Relaxed structures from a DFT study of MoO2Br2 adsorbed on Mo(110) precovered with 10.7 NH per nm²

They can include metastable forms and reference structures, such as a clean host or a free molecule. Learned potentials proposed many of the starting structures, and made any amorphous part.

A slab (Br2H12Mo65N12O2), relaxed in rev-vdW-DF2 with the first 32 atoms held:
93
Lattice="10.9074 0 0 -3.6358 10.2836 0 0 0 27.5" pbc="T T F"
Mo 0 0 6
Mo 2.727 0 6
Mo 5.454 0 6
Mo 8.181 0 6
Mo -0.909 2.571 6
Mo 1.818 2.571 6
Mo 4.545 2.571 6
Mo 7.272 2.571 6
Mo -1.818 5.142 6
Mo 0.909 5.142 6
Mo 3.636 5.142 6
Mo 6.363 5.142 6
Mo -2.727 7.713 6
Mo 0 7.713 6
Mo 2.727 7.713 6
Mo 5.454 7.713 6
Mo 0.909 1.285 8.226
Mo 3.636 1.285 8.226
Mo 6.363 1.285 8.226
Mo 9.089 1.285 8.226
Mo 0 3.856 8.226
Mo 2.727 3.856 8.226
Mo 5.454 3.856 8.226
Mo 8.181 3.856 8.226
Mo -0.909 6.427 8.226
Mo 1.818 6.427 8.226
Mo 4.545 6.427 8.226
Mo 7.272 6.427 8.226
Mo -1.818 8.998 8.226
Mo 0.909 8.998 8.226
Mo 3.636 8.998 8.226
Mo 6.363 8.998 8.226
Mo 2.771 0.019 10.407
Mo 5.501 -0.001 10.372
Mo 4.544 2.58 10.441
Mo 7.279 2.59 10.417
Mo -3.578 10.281 10.425
Mo 4.633 10.262 10.379
Mo 1.81 2.57 10.467
Mo 9.978 2.558 10.471
Mo 0.876 5.147 10.535
Mo 3.599 5.148 10.55
Mo 9.051 5.156 10.549
Mo -2.689 7.684 10.461
Mo 0.054 7.702 10.465
Mo 2.777 7.716 10.455
Mo 5.494 7.689 10.452
Mo 6.313 5.156 10.551
Mo 6.463 1.179 12.422
Mo -1.487 8.999 12.592
Mo 1.22 8.992 12.572
Mo 3.944 9.037 12.617
Mo 6.673 9.049 12.628
Mo 1.026 1.205 12.734
Mo 3.784 1.167 12.727
Mo 9.182 1.245 12.74
Mo -0.115 3.712 12.768
Mo 2.635 3.668 12.767
Mo 5.373 3.712 12.81
Mo 8.005 3.72 12.803
Mo 1.263 6.299 12.948
Mo 3.986 6.325 12.95
Mo -1.463 6.327 12.974
Mo 6.718 6.353 12.968
N -0.117 7.829 13.711
N 2.586 7.827 13.681
N 5.311 7.845 13.709
N 8.051 7.865 13.738
N 2.377 0.256 13.938
N 10.541 0.312 13.97
N 1.219 2.814 14.005
N 9.38 2.855 14.001
O 3.974 2.792 14.145
N -0.09 5.271 14.094
N 2.641 5.257 14.065
N 5.343 5.311 14.075
N 8.078 5.309 14.1
O 6.601 3.087 14.408
Mo 5.492 1.526 14.688
H -0.076 7.936 14.736
H 2.571 7.911 14.71
H 5.288 7.893 14.739
H 8.071 7.924 14.766
H 2.463 0.202 14.961
H 10.598 0.307 14.995
H 1.292 2.799 15.029
H 9.406 2.81 15.027
Br 7.738 0.203 15.087
H -0.054 5.121 15.11
H 2.685 5.071 15.075
H 5.36 5.075 15.075
H 8.036 5.09 15.104
Br 0.88 10.214 16.419

A slab (Br2H12Mo65N12O2), relaxed in rev-vdW-DF2 with the first 32 atoms held:
93
Lattice="10.9074 0 0 -3.6358 10.2836 0 0 0 27.5" pbc="T T F"
Mo 0 0 6
Mo 2.727 0 6
Mo 5.454 0 6
Mo 8.181 0 6
Mo -0.909 2.571 6
Mo 1.818 2.571 6
Mo 4.545 2.571 6
Mo 7.272 2.571 6
Mo -1.818 5.142 6
Mo 0.909 5.142 6
Mo 3.636 5.142 6
Mo 6.363 5.142 6
Mo -2.727 7.713 6
Mo 0 7.713 6
Mo 2.727 7.713 6
Mo 5.454 7.713 6
Mo 0.909 1.285 8.226
Mo 3.636 1.285 8.226
Mo 6.363 1.285 8.226
Mo 9.089 1.285 8.226
Mo 0 3.856 8.226
Mo 2.727 3.856 8.226
Mo 5.454 3.856 8.226
Mo 8.181 3.856 8.226
Mo -0.909 6.427 8.226
Mo 1.818 6.427 8.226
Mo 4.545 6.427 8.226
Mo 7.272 6.427 8.226
Mo -1.818 8.998 8.226
Mo 0.909 8.998 8.226
Mo 3.636 8.998 8.226
Mo 6.363 8.998 8.226
Mo 9.998 2.521 10.409
Mo 0.912 5.143 10.412
Mo 2.732 7.724 10.437
Mo 4.563 10.278 10.435
Mo 5.459 0.029 10.452
Mo 1.847 2.555 10.465
Mo 4.551 2.582 10.462
Mo 7.265 2.577 10.463
Mo -1.8 5.099 10.467
Mo 6.376 5.128 10.473
Mo 3.616 5.152 10.489
Mo -2.663 7.66 10.504
Mo 0.053 7.685 10.475
Mo 5.479 7.692 10.466
Mo -3.595 10.226 10.475
Mo -0.853 10.252 10.488
Mo -0.016 3.503 12.627
Mo 2.575 3.954 12.611
Mo 0.941 1.059 12.664
Mo 9.147 1.19 12.735
Mo -0.766 6.057 12.705
Mo 4.576 6.548 12.666
Mo 3.752 9.097 12.652
Mo 1.162 9.192 12.722
Mo 3.627 1.401 12.781
Mo 6.422 1.365 12.751
Mo 8.207 3.757 12.774
Mo 5.397 3.939 12.774
Mo 7.37 6.346 12.781
Mo 1.858 6.671 12.757
Mo -1.577 8.769 12.755
Mo 6.519 8.905 12.754
N 0.945 5.014 13.713
N 0.027 7.732 13.785
N 2.284 0.26 13.932
N 10.476 0.26 13.963
N 7.711 0.386 13.969
N 4.986 0.496 14.006
N 9.544 2.799 14.008
N 6.713 2.988 14.015
N 3.847 3.125 13.964
N 8.673 5.39 14.022
N 5.792 5.589 13.974
N 7.842 7.992 13.99
O 4.952 8.153 14.009
H 0.991 5.02 14.748
H 0.068 7.721 14.814
H 2.302 0.212 14.957
H 10.532 0.19 14.985
H 7.746 0.309 14.993
H 5.093 0.404 15.023
H 9.581 2.749 15.032
H 6.742 2.952 15.04
H 3.863 3.158 14.992
H 8.691 5.352 15.047
H 5.832 5.63 15.001
H 7.791 7.973 15.017
Mo 3.453 7.689 15.259
O 2.373 8.838 15.877
Br 2.631 5.582 16.372
Br 5.419 7.585 16.898

A slab (Br2H12Mo65N12O2), relaxed in rev-vdW-DF2 with the first 32 atoms held:
93
Lattice="10.9074 0 0 -3.6358 10.2836 0 0 0 27.5" pbc="T T F"
Mo 0 0 6
Mo 2.727 0 6
Mo 5.454 0 6
Mo 8.181 0 6
Mo -0.909 2.571 6
Mo 1.818 2.571 6
Mo 4.545 2.571 6
Mo 7.272 2.571 6
Mo -1.818 5.142 6
Mo 0.909 5.142 6
Mo 3.636 5.142 6
Mo 6.363 5.142 6
Mo -2.727 7.713 6
Mo 0 7.713 6
Mo 2.727 7.713 6
Mo 5.454 7.713 6
Mo 0.909 1.285 8.226
Mo 3.636 1.285 8.226
Mo 6.363 1.285 8.226
Mo 9.089 1.285 8.226
Mo 0 3.856 8.226
Mo 2.727 3.856 8.226
Mo 5.454 3.856 8.226
Mo 8.181 3.856 8.226
Mo -0.909 6.427 8.226
Mo 1.818 6.427 8.226
Mo 4.545 6.427 8.226
Mo 7.272 6.427 8.226
Mo -1.818 8.998 8.226
Mo 0.909 8.998 8.226
Mo 3.636 8.998 8.226
Mo 6.363 8.998 8.226
Mo 2.713 0.011 10.428
Mo 1.744 2.574 10.44
Mo 4.465 2.564 10.446
Mo 7.19 2.567 10.433
Mo 9.925 2.57 10.441
Mo 0.893 5.156 10.446
Mo 3.59 5.156 10.437
Mo 2.782 7.714 10.444
Mo 1.806 10.28 10.434
Mo -0.004 0.009 10.456
Mo 6.312 5.179 10.483
Mo 9.062 5.184 10.497
Mo 0.041 7.721 10.455
Mo 5.508 7.709 10.49
Mo 4.537 10.276 10.486
Mo -2.679 7.717 10.565
Mo 7.764 3.817 12.646
Mo 1.02 9.121 12.623
Mo 3.511 1.364 12.714
Mo 6.219 1.375 12.741
Mo -0.381 3.813 12.661
Mo 2.3 3.86 12.676
Mo 5 3.86 12.66
Mo 2.232 6.52 12.715
Mo -1.671 9.048 12.75
Mo 3.726 9.1 12.68
Mo 0.805 1.291 12.752
Mo 8.952 1.362 12.758
Mo -0.509 6.463 12.751
Mo 4.991 6.563 12.806
Mo 6.453 9.109 12.768
Mo 7.726 6.51 12.968
N 6.388 5.008 13.714
N 9.125 4.978 13.731
N 0.93 5.176 13.748
N 3.636 5.196 13.736
N -0.541 2.243 13.996
N 2.181 2.273 13.961
N 4.874 2.26 13.998
N 7.605 2.278 13.997
O 2.354 9.94 13.982
N -2.99 9.953 14.002
N 5.071 9.976 13.973
N -1.708 7.522 14.076
N 6.324 7.548 14.088
H 6.336 5.019 14.743
H -1.726 4.987 14.76
H 3.6 5.148 14.766
H 0.978 5.159 14.779
H -0.567 2.248 15.022
H 2.176 2.221 14.99
H 7.501 2.23 15.02
H 4.883 2.337 15.025
H -2.98 9.973 15.03
H 4.907 10.005 14.988
H -1.697 7.606 15.1
H 6.274 7.709 15.101
Mo 0.813 9.69 15.291
O 0.709 8.098 15.816
Br 2.595 0.439 16.645
Br 6.141 0.556 16.831

A slab (Br2H12Mo65N12O2), relaxed in rev-vdW-DF2 with the first 32 atoms held:
93
Lattice="10.9074 0 0 -3.6358 10.2836 0 0 0 27.5" pbc="T T F"
Mo 0 0 6
Mo 2.727 0 6
Mo 5.454 0 6
Mo 8.181 0 6
Mo -0.909 2.571 6
Mo 1.818 2.571 6
Mo 4.545 2.571 6
Mo 7.272 2.571 6
Mo -1.818 5.142 6
Mo 0.909 5.142 6
Mo 3.636 5.142 6
Mo 6.363 5.142 6
Mo -2.727 7.713 6
Mo 0 7.713 6
Mo 2.727 7.713 6
Mo 5.454 7.713 6
Mo 0.909 1.285 8.226
Mo 3.636 1.285 8.226
Mo 6.363 1.285 8.226
Mo 9.089 1.285 8.226
Mo 0 3.856 8.226
Mo 2.727 3.856 8.226
Mo 5.454 3.856 8.226
Mo 8.181 3.856 8.226
Mo -0.909 6.427 8.226
Mo 1.818 6.427 8.226
Mo 4.545 6.427 8.226
Mo 7.272 6.427 8.226
Mo -1.818 8.998 8.226
Mo 0.909 8.998 8.226
Mo 3.636 8.998 8.226
Mo 6.363 8.998 8.226
Mo 1.812 2.5 10.428
Mo 4.559 2.561 10.402
Mo 0.92 5.082 10.446
Mo 3.649 5.103 10.426
Mo 1.87 10.265 10.416
Mo 0.032 0.001 10.473
Mo 8.194 0.017 10.468
Mo -0.898 2.558 10.469
Mo 7.268 2.606 10.472
Mo -1.802 5.147 10.494
Mo 6.334 5.162 10.505
Mo -2.713 7.724 10.462
Mo 0.039 7.677 10.478
Mo 2.768 7.683 10.455
Mo 5.432 7.727 10.52
Mo -0.873 10.241 10.452
Mo 3.858 1.175 12.536
Mo 2.744 3.487 12.621
Mo 1.898 6.039 12.632
Mo 1.06 8.793 12.645
Mo 6.379 1.594 12.706
Mo 7.346 6.485 12.738
Mo 9.176 1.362 12.761
Mo 0.073 3.712 12.779
Mo 8.238 3.922 12.765
Mo 5.336 4.215 12.78
Mo -0.805 6.318 12.774
Mo -1.703 8.883 12.768
Mo 6.447 9.064 12.758
Mo 3.706 9.34 12.77
Mo 1.04 1.088 12.864
Mo 4.457 6.806 12.921
N 3.487 5.07 13.743
N 2.576 7.74 13.661
N 10.401 0.394 14.023
N 7.612 0.656 14.002
N 1.404 2.762 14.01
N 9.503 2.969 14.033
N 6.653 3.197 13.962
N 0.492 5.367 14.001
N 8.621 5.544 13.997
N 5.903 5.831 13.999
N 7.738 8.079 13.964
O -0.321 8.057 14.073
N 5.024 8.432 14.067
O -1.75 10.235 14.456
H 2.535 7.777 14.697
Mo 0.106 10.066 14.704
H 3.459 5.014 14.772
H 10.465 0.344 15.047
H 7.664 0.669 15.028
H 1.528 2.752 15.029
H 6.724 3.134 14.986
H 0.509 5.371 15.028
H 8.672 5.538 15.022
H 6.007 5.758 15.018
H 7.856 8.099 14.983
H 9.544 2.933 15.058
H 5.06 8.504 15.091
Br 4 2.046 15.887
Br 1.724 9.172 16.456

A slab (Br2H12Mo65N12O2), relaxed in rev-vdW-DF2 with the first 32 atoms held:
93
Lattice="10.9074 0 0 -3.6358 10.2836 0 0 0 27.5" pbc="T T F"
Mo 0 0 6
Mo 2.727 0 6
Mo 5.454 0 6
Mo 8.181 0 6
Mo -0.909 2.571 6
Mo 1.818 2.571 6
Mo 4.545 2.571 6
Mo 7.272 2.571 6
Mo -1.818 5.142 6
Mo 0.909 5.142 6
Mo 3.636 5.142 6
Mo 6.363 5.142 6
Mo -2.727 7.713 6
Mo 0 7.713 6
Mo 2.727 7.713 6
Mo 5.454 7.713 6
Mo 0.909 1.285 8.226
Mo 3.636 1.285 8.226
Mo 6.363 1.285 8.226
Mo 9.089 1.285 8.226
Mo 0 3.856 8.226
Mo 2.727 3.856 8.226
Mo 5.454 3.856 8.226
Mo 8.181 3.856 8.226
Mo -0.909 6.427 8.226
Mo 1.818 6.427 8.226
Mo 4.545 6.427 8.226
Mo 7.272 6.427 8.226
Mo -1.818 8.998 8.226
Mo 0.909 8.998 8.226
Mo 3.636 8.998 8.226
Mo 6.363 8.998 8.226
Mo 8.133 0.023 10.425
Mo -0.019 0.06 10.395
Mo 9.953 2.627 10.44
Mo -1.836 5.205 10.435
Mo 2.719 7.653 10.45
Mo -2.741 7.772 10.432
Mo 4.578 2.539 10.536
Mo 1.812 2.556 10.469
Mo 7.236 2.61 10.464
Mo 0.908 5.137 10.479
Mo 3.667 5.106 10.496
Mo 6.335 5.195 10.464
Mo -0.026 7.718 10.452
Mo 5.437 7.751 10.453
Mo -0.91 10.27 10.456
Mo 1.833 10.257 10.508
Mo 6.287 9.294 12.519
Mo 0.857 1.423 12.639
Mo 9.034 1.566 12.634
Mo 8.087 4.197 12.621
Mo -1.001 6.533 12.732
Mo 7.156 6.824 12.71
Mo 3.578 8.586 12.74
Mo 3.576 1.156 12.783
Mo 2.671 3.758 12.761
Mo -0.09 3.961 12.758
Mo 1.767 6.316 12.768
Mo 0.772 8.865 12.751
Mo -1.964 9.125 12.789
Mo 6.377 0.827 12.902
Mo 5.546 3.37 12.948
Mo 4.656 5.932 12.87
N 7.466 2.484 13.719
N 6.533 5.101 13.735
O 4.786 9.993 13.759
N -0.469 2.293 13.944
N 2.253 2.106 13.97
N 1.381 4.696 14.008
N -1.414 4.898 13.973
N 0.468 7.245 14.006
N -2.286 7.443 13.99
N 2.25 9.478 14.013
N -0.492 9.829 14.026
N 5 1.761 14.123
N 4.103 4.338 14.065
O 3.416 7.009 14.095
Mo 5.243 8.03 14.555
H 7.488 2.5 14.75
H 6.536 5.128 14.765
H 2.146 2.142 14.989
H -0.472 2.28 14.97
H 1.363 4.749 15.033
H -1.457 4.954 14.998
H 0.445 7.251 15.033
H -2.276 7.464 15.015
H 2.223 9.386 15.036
H 4.871 1.746 15.142
H 4.033 4.45 15.086
H -0.496 9.833 15.053
Br 7.228 9.615 15.332
Br 5.51 6.547 16.596

A slab (Br2H12Mo65N12O2, net moment 0.7 μB), relaxed in rev-vdW-DF2 with the first 32 atoms held:
93
Lattice="10.9074 0 0 -3.6358 10.2836 0 0 0 27.5" pbc="T T F"
Mo 0 0 6
Mo 2.727 0 6
Mo 5.454 0 6
Mo 8.181 0 6
Mo -0.909 2.571 6
Mo 1.818 2.571 6
Mo 4.545 2.571 6
Mo 7.272 2.571 6
Mo -1.818 5.142 6
Mo 0.909 5.142 6
Mo 3.636 5.142 6
Mo 6.363 5.142 6
Mo -2.727 7.713 6
Mo 0 7.713 6
Mo 2.727 7.713 6
Mo 5.454 7.713 6
Mo 0.909 1.285 8.226
Mo 3.636 1.285 8.226
Mo 6.363 1.285 8.226
Mo 9.089 1.285 8.226
Mo 0 3.856 8.226
Mo 2.727 3.856 8.226
Mo 5.454 3.856 8.226
Mo 8.181 3.856 8.226
Mo -0.909 6.427 8.226
Mo 1.818 6.427 8.226
Mo 4.545 6.427 8.226
Mo 7.272 6.427 8.226
Mo -1.818 8.998 8.226
Mo 0.909 8.998 8.226
Mo 3.636 8.998 8.226
Mo 6.363 8.998 8.226
Mo 1.826 2.528 10.441
Mo 0.917 5.098 10.441
Mo 0.01 7.67 10.442
Mo -0.899 10.241 10.444
Mo 0.002 0.017 10.487
Mo 5.414 0.018 10.463
Mo 8.151 0.077 10.457
Mo -0.908 2.586 10.489
Mo 4.505 2.587 10.461
Mo 7.244 2.645 10.457
Mo -1.814 5.157 10.486
Mo 3.595 5.16 10.456
Mo 6.336 5.216 10.451
Mo -2.724 7.73 10.485
Mo 2.686 7.731 10.459
Mo 5.425 7.788 10.453
Mo 3.673 0.915 12.711
Mo 0.92 1.077 12.727
Mo 6.226 1.705 12.693
Mo 2.761 3.483 12.697
Mo 0.01 3.648 12.725
Mo 5.318 4.274 12.676
Mo 1.853 6.06 12.702
Mo -0.898 6.22 12.724
Mo 7.179 6.512 12.749
Mo 4.409 6.845 12.679
Mo 0.946 8.628 12.709
Mo -1.805 8.791 12.726
Mo 3.5 9.415 12.687
Mo 8.992 1.371 12.771
Mo 8.087 3.941 12.761
Mo 6.269 9.089 12.753
N 5.415 0.016 13.73
N 4.502 2.597 13.723
N 3.588 5.153 13.696
N 2.688 7.726 13.718
N -0.344 2.066 13.99
N 7.674 2.328 14.022
N -1.256 4.639 13.986
N 6.766 4.899 14.001
N -2.167 7.207 13.98
N 5.864 7.47 13.993
N -3.075 9.775 13.985
N 4.95 10.031 14.016
H 3.643 5.09 14.727
H 2.767 7.684 14.75
H 4.519 2.639 14.755
H 1.809 10.276 14.76
H -0.424 2.083 15.012
H 7.643 2.363 15.049
H -1.349 4.662 15.008
H 6.722 4.929 15.027
H -2.29 7.209 15
H 5.844 7.513 15.019
H -3.165 9.778 15.007
H 4.919 10.02 15.043
O 4.456 4.524 16.52
O 3.735 7.31 16.586
Mo 4.617 6.036 17.334
Br 7.012 6.641 17.429
Br 4.074 5.842 19.698

A slab (H12Mo64N12), relaxed in rev-vdW-DF2 with the first 32 atoms held:
88
Lattice="10.9074 0 0 -3.6358 10.2836 0 0 0 27.5" pbc="T T F"
Mo 0 0 6
Mo 2.727 0 6
Mo 5.454 0 6
Mo 8.181 0 6
Mo -0.909 2.571 6
Mo 1.818 2.571 6
Mo 4.545 2.571 6
Mo 7.272 2.571 6
Mo -1.818 5.142 6
Mo 0.909 5.142 6
Mo 3.636 5.142 6
Mo 6.363 5.142 6
Mo -2.727 7.713 6
Mo 0 7.713 6
Mo 2.727 7.713 6
Mo 5.454 7.713 6
Mo 0.909 1.285 8.226
Mo 3.636 1.285 8.226
Mo 6.363 1.285 8.226
Mo 9.089 1.285 8.226
Mo 0 3.856 8.226
Mo 2.727 3.856 8.226
Mo 5.454 3.856 8.226
Mo 8.181 3.856 8.226
Mo -0.909 6.427 8.226
Mo 1.818 6.427 8.226
Mo 4.545 6.427 8.226
Mo 7.272 6.427 8.226
Mo -1.818 8.998 8.226
Mo 0.909 8.998 8.226
Mo 3.636 8.998 8.226
Mo 6.363 8.998 8.226
Mo 5.474 0.036 10.443
Mo 9.989 2.526 10.412
Mo 0.915 5.146 10.422
Mo 2.726 7.724 10.396
Mo 4.553 10.264 10.448
Mo 1.847 2.563 10.467
Mo 4.558 2.585 10.473
Mo 7.264 2.577 10.473
Mo 6.382 5.12 10.472
Mo 9.101 5.105 10.474
Mo 3.625 5.157 10.499
Mo -2.666 7.658 10.498
Mo 0.041 7.693 10.466
Mo 5.473 7.68 10.462
Mo -3.601 10.236 10.477
Mo -0.854 10.257 10.484
Mo -0.031 3.527 12.64
Mo 2.565 3.929 12.639
Mo 4.493 6.547 12.604
Mo 3.805 9.039 12.644
Mo 0.958 1.104 12.668
Mo 9.146 1.225 12.743
Mo -0.821 6.071 12.715
Mo 1.784 6.642 12.69
Mo -1.56 8.804 12.745
Mo 6.509 8.966 12.688
Mo 1.191 9.171 12.665
Mo 6.44 1.331 12.784
Mo 3.644 1.367 12.784
Mo 8.177 3.769 12.791
Mo 5.376 3.916 12.792
Mo 7.292 6.382 12.786
N 0.953 5.024 13.766
N 0.038 7.752 13.77
N 10.483 0.271 13.939
N 2.276 0.286 13.95
N 7.745 0.279 13.99
N 5.003 0.429 14.023
N 9.528 2.826 14.031
N 6.697 2.974 14.039
N 3.835 3.085 13.995
N 8.61 5.423 14.027
N 5.702 5.648 13.968
N 7.791 8.039 13.96
H 0.908 5.047 14.795
H 0.056 7.747 14.801
H 2.282 0.245 14.976
H 10.596 0.199 14.956
H 7.831 0.252 15.011
H 5.056 0.414 15.048
H 3.876 3.058 15.021
H 5.72 5.646 14.994
H 7.818 8.061 14.987
H 9.55 2.777 15.056
H 6.724 2.946 15.066
H 8.632 5.369 15.052
